Relaxed structures: Zr2PdAl3

In Zr2PdAl3, every Zr atom was replaced by Sc, Ti or Hf. Each began in the structure of Zr2PdAl3, and the atoms and the lattice relaxed within its symmetry.

Zr2PdAl3 (R-3m), relaxed in r2SCAN+D3(BJ) (our DFT code):
{"group": "R-3m", "cell": {"a": 5.315, "c": 12.557}, "sites": [["Al", "9d", 0, 0.5, 0.5], ["Pd", "3a", 0, 0, 0], ["Zr", "6c", 0, 0, 0.3748]]}

Zr2PdAl3 (R-3m), relaxed in HSE12s (our DFT code):
{"group": "R-3m", "cell": {"a": 5.348, "c": 12.556}, "sites": [["Al", "9d", 0, 0.5, 0.5], ["Pd", "3a", 0, 0, 0], ["Zr", "6c", 0, 0, 0.3743]]}

Zr2PdAl3 (R-3m), relaxed in rev-vdW-DF2 (CP2K):
{"group": "R-3m", "cell": {"a": 5.343, "c": 12.608}, "sites": [["Al", "9d", 0, 0.5, 0.5], ["Pd", "3a", 0, 0, 0], ["Zr", "6c", 0, 0, 0.3753]]}

Sc2PdAl3 (R-3m), relaxed in PBEsol (our DFT code):
{"group": "R-3m", "cell": {"a": 5.331, "c": 12.579}, "sites": [["Al", "9d", 0, 0.5, 0.5], ["Pd", "3a", 0, 0, 0], ["Sc", "6c", 0, 0, 0.3752]]}

Sc2PdAl3 (R-3m), relaxed in r2SCAN+D3(BJ) (our DFT code):
{"group": "R-3m", "cell": {"a": 5.318, "c": 12.607}, "sites": [["Al", "9d", 0, 0.5, 0.5], ["Pd", "3a", 0, 0, 0], ["Sc", "6c", 0, 0, 0.3754]]}

Sc2PdAl3 (R-3m), relaxed in HSE06 (our DFT code):
{"group": "R-3m", "cell": {"a": 5.362, "c": 12.669}, "sites": [["Al", "9d", 0, 0.5, 0.5], ["Pd", "3a", 0, 0, 0], ["Sc", "6c", 0, 0, 0.3748]]}

Sc2PdAl3 (R-3m), relaxed in HSE12s (our DFT code):
{"group": "R-3m", "cell": {"a": 5.361, "c": 12.675}, "sites": [["Al", "9d", 0, 0.5, 0.5], ["Pd", "3a", 0, 0, 0], ["Sc", "6c", 0, 0, 0.3749]]}

Ti2PdAl3 (R-3m), spin-polarized, relaxed in PBEsol (our DFT code):
{"group": "R-3m", "cell": {"a": 5.161, "c": 12.07}, "sites": [["Al", "9d", 0, 0.5, 0.5], ["Pd", "3a", 0, 0, 0], ["Ti", "6c", 0, 0, 0.3771]]}

Ti2PdAl3 (R-3m), spin-polarized, relaxed in r2SCAN+D3(BJ) (our DFT code):
{"group": "R-3m", "cell": {"a": 5.169, "c": 12.038}, "sites": [["Al", "9d", 0, 0.5, 0.5], ["Pd", "3a", 0, 0, 0], ["Ti", "6c", 0, 0, 0.3793]]}

Ti2PdAl3 (R-3m), spin-polarized, relaxed in HSE06 (our DFT code):
{"group": "R-3m", "cell": {"a": 5.208, "c": 12.062}, "sites": [["Al", "9d", 0, 0.5, 0.5], ["Pd", "3a", 0, 0, 0], ["Ti", "6c", 0, 0, 0.3799]]}

Ti2PdAl3 (R-3m), spin-polarized, relaxed in HSE12s (our DFT code):
{"group": "R-3m", "cell": {"a": 5.203, "c": 12.059}, "sites": [["Al", "9d", 0, 0.5, 0.5], ["Pd", "3a", 0, 0, 0], ["Ti", "6c", 0, 0, 0.3793]]}

Hf2PdAl3 (R-3m), relaxed in r2SCAN+D3(BJ) (our DFT code):
{"group": "R-3m", "cell": {"a": 5.266, "c": 12.485}, "sites": [["Al", "9d", 0, 0.5, 0.5], ["Hf", "6c", 0, 0, 0.3745], ["Pd", "3a", 0, 0, 0]]}

Hf2PdAl3 (R-3m), relaxed in HSE06 (our DFT code):
{"group": "R-3m", "cell": {"a": 5.313, "c": 12.513}, "sites": [["Al", "9d", 0, 0.5, 0.5], ["Hf", "6c", 0, 0, 0.3741], ["Pd", "3a", 0, 0, 0]]}

Hf2PdAl3 (R-3m), relaxed in HSE12s (our DFT code):
{"group": "R-3m", "cell": {"a": 5.314, "c": 12.509}, "sites": [["Al", "9d", 0, 0.5, 0.5], ["Hf", "6c", 0, 0, 0.3741], ["Pd", "3a", 0, 0, 0]]}

Hf2PdAl3 (R-3m), relaxed in rev-vdW-DF2 (CP2K):
{"group": "R-3m", "cell": {"a": 5.297, "c": 12.571}, "sites": [["Al", "9d", 0, 0.5, 0.5], ["Hf", "6c", 0, 0, 0.3747], ["Pd", "3a", 0, 0, 0]]}

Ti2PdAl3 (R-3m), held on the lattice of Zr2PdAl3, spin-polarized, relaxed in r2SCAN (our DFT code):
{"group": "R-3m", "cell": {"a": 5.345, "c": 12.615}, "sites": [["Al", "9d", 0, 0.5, 0.5], ["Pd", "3a", 0, 0, 0], ["Ti", "6c", 0, 0, 0.3794]]}

Ti2PdAl3 (R-3m), held on the lattice of Zr2PdAl3, spin-polarized, relaxed in PBEsol (our DFT code):
{"group": "R-3m", "cell": {"a": 5.32, "c": 12.5}, "sites": [["Al", "9d", 0, 0.5, 0.5], ["Pd", "3a", 0, 0, 0], ["Ti", "6c", 0, 0, 0.3795]]}

Ti2PdAl3 (R-3m), held on the lattice of Zr2PdAl3, spin-polarized, relaxed in r2SCAN+D3(BJ) (our DFT code):
{"group": "R-3m", "cell": {"a": 5.315, "c": 12.556}, "sites": [["Al", "9d", 0, 0.5, 0.5], ["Pd", "3a", 0, 0, 0], ["Ti", "6c", 0, 0, 0.3793]]}

Ti2PdAl3 (R-3m), held on the lattice of Zr2PdAl3, spin-polarized, relaxed in HSE06 (our DFT code):
{"group": "R-3m", "cell": {"a": 5.349, "c": 12.563}, "sites": [["Al", "9d", 0, 0.5, 0.5], ["Pd", "3a", 0, 0, 0], ["Ti", "6c", 0, 0, 0.3796]]}

Ti2PdAl3 (R-3m), held on the lattice of Zr2PdAl3, spin-polarized, relaxed in HSE12s (our DFT code):
{"group": "R-3m", "cell": {"a": 5.348, "c": 12.557}, "sites": [["Al", "9d", 0, 0.5, 0.5], ["Pd", "3a", 0, 0, 0], ["Ti", "6c", 0, 0, 0.3784]]}
